Relaxed structures from a DFT study of Ca on Al's site at the antiphase boundary on (110) in AlAs (F-43m)

They can include metastable forms and reference structures, such as a clean host or a free molecule. Learned potentials proposed many of the starting structures, and made any amorphous part.

A guest at one site (Al107As108Ca, charge -1), relaxed in r2SCAN:
216
Lattice="0 11.3577 0 -12.0466 0 0 0 0 36.3408" pbc="T T T"
Al -6.025 3.101 0.9
Al -2.004 3.102 0.9
As -4.015 4.471 0.885
As -7.881 4.627 0.882
As -0.147 4.627 0.882
Al -10.038 8.748 0.903
Al -6.022 8.759 0.901
Al -2.007 8.76 0.9
As -12.041 10.177 0.89
As -8.035 10.177 0.89
As -4.015 10.181 0.887
Ca -10.038 2.921 0.99
Al -4.015 0.242 2.891
As -6.037 1.641 2.921
As -1.992 1.642 2.921
Al -7.99 5.949 2.88
Al -4.015 5.907 2.874
Al -0.04 5.95 2.88
As -10.038 7.324 2.925
As -5.992 7.361 2.946
As -2.038 7.361 2.946
Al -8.008 0.158 2.966
Al -0.021 0.159 2.966
As -10.038 1.404 3.302
Al -6.029 3.084 4.922
Al -2 3.083 4.922
As -8.029 4.501 4.871
As -4.015 4.484 4.875
As -0.001 4.501 4.871
Al -10.038 8.744 4.937
As -7.987 10.092 4.944
As -0.042 10.092 4.943
As -4.015 10.191 4.904
Al -10.038 3.092 5.004
Al -5.977 8.736 4.975
Al -2.052 8.735 4.975
As -6.027 1.55 6.9
As -2.003 1.55 6.9
As -10.039 7.206 6.905
As -6.008 7.188 6.926
As -2.023 7.188 6.926
Al -12.04 0.091 6.991
Al -8.036 0.091 6.991
Al -4.015 0.1 6.998
As -10.038 1.572 6.951
Al -8.031 5.745 6.989
Al -4.015 5.719 7
Al 0.001 5.745 6.989
Al -4.015 4.147 8.981
Al -12.037 4.165 8.982
Al -8.04 4.165 8.982
Al -12.044 9.855 8.969
Al -8.032 9.855 8.969
Al -4.015 9.853 8.969
As -10.038 2.704 9.128
As -6.032 2.705 9.074
As -1.998 2.705 9.074
As -10.038 8.39 9.063
As -6.022 8.391 9.07
As -2.008 8.391 9.07
Al -6.027 1.171 11.026
Al -2.003 1.171 11.026
Al -10.038 6.861 11.024
Al -6.021 6.861 11.027
Al -2.009 6.861 11.027
Al -10.038 1.17 11.058
As -8.029 5.459 11.081
As -4.015 5.453 11.074
As -0.001 5.459 11.081
As -8.031 11.121 11.086
As -4.015 11.129 11.08
As 0.001 11.121 11.086
As -6.023 2.62 13.031
As -2.007 2.62 13.031
As -10.038 8.297 13.037
As -6.02 8.297 13.039
As -2.01 8.297 13.039
As -10.038 2.622 13.052
Al -8.03 4.039 13.065
Al -4.015 4.037 13.061
Al 0 4.039 13.065
Al -8.029 9.711 13.071
Al -4.015 9.716 13.067
Al -0.001 9.711 13.071
Al -6.023 1.202 15.046
Al -2.007 1.202 15.046
Al -10.038 6.877 15.049
Al -6.021 6.877 15.05
Al -2.009 6.877 15.05
Al -10.038 1.2 15.058
As -8.03 5.46 15.067
As -4.015 5.457 15.065
As -0.001 5.46 15.067
As -8.03 11.14 15.068
As -4.015 11.142 15.065
As 0 11.14 15.068
As -10.038 2.621 17.069
As -6.023 2.619 17.063
As -2.007 2.619 17.063
Al -8.03 4.041 17.062
Al -4.015 4.039 17.061
Al 0 4.041 17.062
As -10.038 8.299 17.063
As -6.022 8.299 17.063
As -2.008 8.299 17.063
Al -8.03 9.719 17.062
Al -4.015 9.721 17.061
Al 0 9.719 17.062
Al -10.038 1.2 19.076
Al -6.023 1.201 19.075
Al -2.007 1.201 19.075
As -8.03 5.463 19.06
As -4.015 5.461 19.059
As 0 5.463 19.06
Al -10.038 6.88 19.075
Al -6.022 6.88 19.075
Al -2.008 6.88 19.075
As -8.03 11.14 19.06
As -4.015 11.141 19.06
As 0 11.14 19.06
As -10.038 2.623 21.087
As -6.023 2.621 21.091
As -2.007 2.621 21.091
Al -8.03 4.039 21.056
Al -4.015 4.038 21.056
Al 0 4.039 21.056
As -10.038 8.3 21.091
As -6.022 8.3 21.091
As -2.008 8.3 21.091
Al -8.03 9.716 21.056
Al -4.015 9.718 21.057
Al 0 9.716 21.056
As -8.029 5.455 23.043
As -4.015 5.452 23.045
As 0 5.455 23.043
As -8.03 11.132 23.043
As -4.015 11.134 23.045
As 0 11.132 23.043
Al -10.038 1.179 23.087
Al -6.023 1.181 23.096
Al -2.007 1.181 23.096
Al -10.038 6.858 23.096
Al -6.021 6.858 23.095
Al -2.008 6.858 23.095
As -10.038 2.714 25.035
As -6.024 2.713 25.054
As -2.006 2.713 25.054
Al -12.045 4.174 25.146
Al -8.031 4.174 25.146
Al -4.015 4.171 25.149
As -10.038 8.391 25.052
As -6.021 8.392 25.05
As -2.009 8.392 25.05
Al -8.03 9.85 25.146
Al 0 9.85 25.146
Al -4.015 9.852 25.148
Al -12.045 0.078 27.125
Al -8.031 0.078 27.125
Al -4.015 0.08 27.129
Al -8.03 5.763 27.126
Al -4.015 5.758 27.129
Al 0 5.763 27.126
As -10.038 1.542 27.193
As -6.025 1.538 27.216
As -2.005 1.538 27.216
As -10.038 7.222 27.216
As -6.021 7.221 27.213
As -2.009 7.221 27.213
Al -10.038 3.081 29.142
Al -6.03 3.074 29.181
Al -2 3.074 29.181
As -12.045 4.485 29.22
As -8.031 4.485 29.22
As -4.015 4.466 29.218
Al -10.038 8.754 29.186
Al -6.019 8.754 29.181
Al -2.01 8.754 29.181
As -8.028 10.157 29.222
As -4.015 10.165 29.229
As -0.002 10.157 29.222
As -10.038 1.639 31.115
Al -12.044 0.22 31.217
Al -8.033 0.22 31.217
Al -4.015 0.243 31.216
As -6.03 1.647 31.186
As -2 1.647 31.186
Al -8.029 5.893 31.227
Al -4.015 5.873 31.216
Al -0.001 5.892 31.227
As -10.038 7.307 31.179
As -6.01 7.296 31.164
As -2.02 7.296 31.164
Al -10.038 3.041 33.146
Al -6.031 3.065 33.22
Al -1.999 3.065 33.22
As -12.039 4.485 33.226
As -8.037 4.485 33.226
As -4.015 4.477 33.229
Al -10.038 8.733 33.203
Al -5.987 8.737 33.17
Al -2.042 8.737 33.171
As -8.001 10.111 33.177
As -0.028 10.111 33.178
As -4.014 10.191 33.204
As -10.038 1.485 34.974
Al -8.027 0.18 35.168
Al -4.015 0.246 35.225
Al -0.002 0.18 35.167
As -6.038 1.644 35.23
As -1.991 1.644 35.23
Al -7.996 5.943 35.222
Al -4.015 5.91 35.234
Al -0.034 5.943 35.222
As -10.038 7.33 35.221
As -5.997 7.365 35.197
As -2.033 7.365 35.197

A guest at one site (Al107As108Ca, charge -1), relaxed in r2SCAN:
216
Lattice="0 11.3577 0 -12.0466 0 0 0 0 36.3408" pbc="T T T"
Al -10.037 3.057 0.901
Al -6.022 3.059 0.902
Al -2.007 3.057 0.901
As -12.045 4.475 0.88
As -8.03 4.476 0.886
As -4.014 4.476 0.886
Al -10.037 8.737 0.902
Al -6.022 8.735 0.903
Al -2.007 8.737 0.902
As -12.045 10.155 0.886
As -8.029 10.154 0.885
As -4.015 10.154 0.885
Al -8.029 0.221 2.882
Al -4.016 0.221 2.882
Al 0.001 0.222 2.883
As -10.037 1.637 2.916
As -6.022 1.64 2.917
As -2.008 1.637 2.916
Al -8.031 5.898 2.885
Al -4.014 5.898 2.885
Al 0.001 5.9 2.873
As -10.037 7.317 2.916
As -6.022 7.314 2.918
As -2.007 7.317 2.916
Al -10.037 3.077 4.923
Al -6.022 3.081 4.925
Al -2.007 3.077 4.923
As -8.031 4.485 4.874
As -4.013 4.485 4.874
As 0.001 4.481 4.852
Al -10.038 8.761 4.921
Al -6.022 8.757 4.923
Al -2.007 8.761 4.921
As -8.028 10.163 4.867
As -4.016 10.163 4.867
As 0.001 10.164 4.869
As -10.036 1.54 6.877
As -6.022 1.549 6.881
As -2.008 1.54 6.877
Al -12.045 5.768 6.947
As -10.039 7.233 6.877
As -6.022 7.225 6.881
As -2.005 7.233 6.877
Al -12.045 0.083 6.977
Al -8.026 0.084 6.973
Al -4.018 0.084 6.973
Al -8.035 5.771 6.977
Al -4.01 5.771 6.977
Al 0.001 4.17 8.905
As -10.04 2.715 9.038
As -6.023 2.739 9.035
As -2.005 2.715 9.037
Al -8.04 4.182 8.955
Al -4.005 4.182 8.955
As -10.036 8.4 9.044
As -6.022 8.389 9.048
As -2.009 8.4 9.044
Al -8.025 9.858 8.955
Al -4.019 9.858 8.955
Al 0.001 9.86 8.963
Al -10.037 1.193 11.021
Al -6.022 1.215 11.006
Al -2.008 1.193 11.021
As -12.045 5.447 10.982
Al -6.021 6.833 11.003
Al -10.04 6.858 11.006
Al -2.003 6.858 11.006
As -8.016 11.16 11.038
As -4.029 11.16 11.038
As -8.037 5.443 11.06
As -4.006 5.442 11.06
As 0.001 11.147 11.055
As -10.045 2.619 13.028
As -6.022 2.626 13.028
As -1.999 2.618 13.029
Al 0.001 4.068 12.999
As -10.007 8.349 12.966
As -6.022 8.263 12.996
As -2.037 8.348 12.967
Al -7.991 9.717 13.011
Al -4.052 9.718 13.011
Al 0.001 9.723 13.049
Al -8.038 4.035 13.069
Al -4.006 4.035 13.07
As -12.045 5.646 14.802
Al -9.997 1.148 15.037
Al -2.049 1.148 15.038
Al -6.023 1.191 15.05
Al -10.028 6.932 14.985
Al -6.022 6.855 15.042
Al -2.017 6.931 14.985
As -7.999 11.089 15.023
As -4.047 11.089 15.024
As -8.046 5.46 15.062
As -3.998 5.459 15.063
As 0 11.131 15.051
As -9.852 2.443 17.059
As -2.187 2.445 17.059
As -6.022 2.624 17.059
Al -8.026 4.002 17.059
Al -4.016 4 17.059
Ca -12.043 4.09 17.058
As -10.038 8.291 17.059
As -6.023 8.277 17.059
As -2.007 8.291 17.059
Al -8.028 9.704 17.059
Al -4.018 9.703 17.059
Al 0 9.713 17.059
Al -9.997 1.149 19.081
Al -2.049 1.148 19.08
Al -6.023 1.191 19.069
As -8.047 5.46 19.056
As -3.998 5.46 19.055
Al -10.028 6.932 19.134
Al -6.022 6.855 19.076
Al -2.017 6.931 19.134
As -8 11.089 19.095
As -4.047 11.089 19.094
As 0 11.131 19.068
As 0.001 5.646 19.315
Al -8.039 4.035 21.049
Al -4.006 4.035 21.049
As -10.046 2.619 21.09
As -6.023 2.627 21.091
As -2 2.619 21.089
Al 0 4.069 21.119
As -6.022 8.263 21.123
Al -7.992 9.717 21.107
Al -4.052 9.718 21.106
Al 0.001 9.724 21.07
As -10.008 8.349 21.152
As -2.037 8.349 21.152
Al -10.037 1.193 23.097
Al -6.023 1.215 23.112
Al -2.009 1.194 23.097
As -8.037 5.443 23.058
As -4.007 5.442 23.058
As 0.001 5.448 23.136
Al -6.022 6.833 23.115
Al -10.04 6.859 23.113
Al -2.004 6.858 23.113
As 0.001 11.147 23.064
As -8.016 11.16 23.08
As -4.029 11.16 23.08
As -10.04 2.715 25.081
As -6.023 2.739 25.083
As -2.005 2.716 25.081
As -10.036 8.4 25.075
As -6.022 8.389 25.07
As -2.01 8.4 25.075
Al -8.04 4.182 25.163
Al -4.005 4.182 25.163
Al 0.001 4.17 25.213
Al -8.025 9.858 25.163
Al -4.02 9.858 25.163
Al 0.001 9.86 25.155
Al -12.045 0.083 27.141
Al -8.026 0.084 27.145
Al -4.018 0.084 27.145
Al -8.034 5.771 27.141
Al -4.01 5.771 27.141
As -10.036 1.54 27.241
As -6.022 1.55 27.237
As -2.008 1.54 27.241
Al 0.001 5.768 27.17
As -10.039 7.233 27.242
As -6.022 7.226 27.238
As -2.006 7.233 27.242
Al -10.037 3.077 29.195
Al -6.022 3.081 29.193
Al -2.007 3.077 29.195
As -8.031 4.485 29.244
As -4.014 4.485 29.244
Al -10.038 8.761 29.198
Al -6.022 8.757 29.195
Al -2.007 8.761 29.197
As 0.001 10.165 29.249
As 0.001 4.481 29.265
As -8.028 10.163 29.251
As -4.017 10.163 29.251
Al -8.029 0.222 31.236
Al -4.016 0.222 31.236
Al 0.001 0.222 31.235
As -10.037 1.637 31.203
As -6.022 1.64 31.201
As -2.008 1.637 31.203
Al -8.031 5.898 31.233
Al -4.014 5.898 31.233
Al 0.001 5.9 31.244
As -10.038 7.317 31.202
As -6.022 7.314 31.201
As -2.007 7.317 31.202
Al -10.037 3.057 33.217
Al -6.022 3.059 33.216
Al -2.007 3.057 33.217
As -8.03 4.476 33.232
As -4.014 4.476 33.232
As 0.001 4.475 33.237
Al -10.037 8.737 33.216
Al -6.022 8.735 33.215
Al -2.007 8.737 33.216
As -8.029 10.154 33.233
As -4.015 10.154 33.233
As 0.001 10.155 33.232
Al -8.029 0.217 35.229
Al -4.015 0.217 35.229
Al 0.001 0.217 35.23
As -10.037 1.637 35.23
As -6.022 1.639 35.229
As -2.007 1.637 35.229
Al -8.03 5.897 35.23
Al -4.014 5.897 35.23
Al 0.001 5.898 35.229
As -10.037 7.318 35.23
As -6.022 7.316 35.23
As -2.007 7.318 35.23
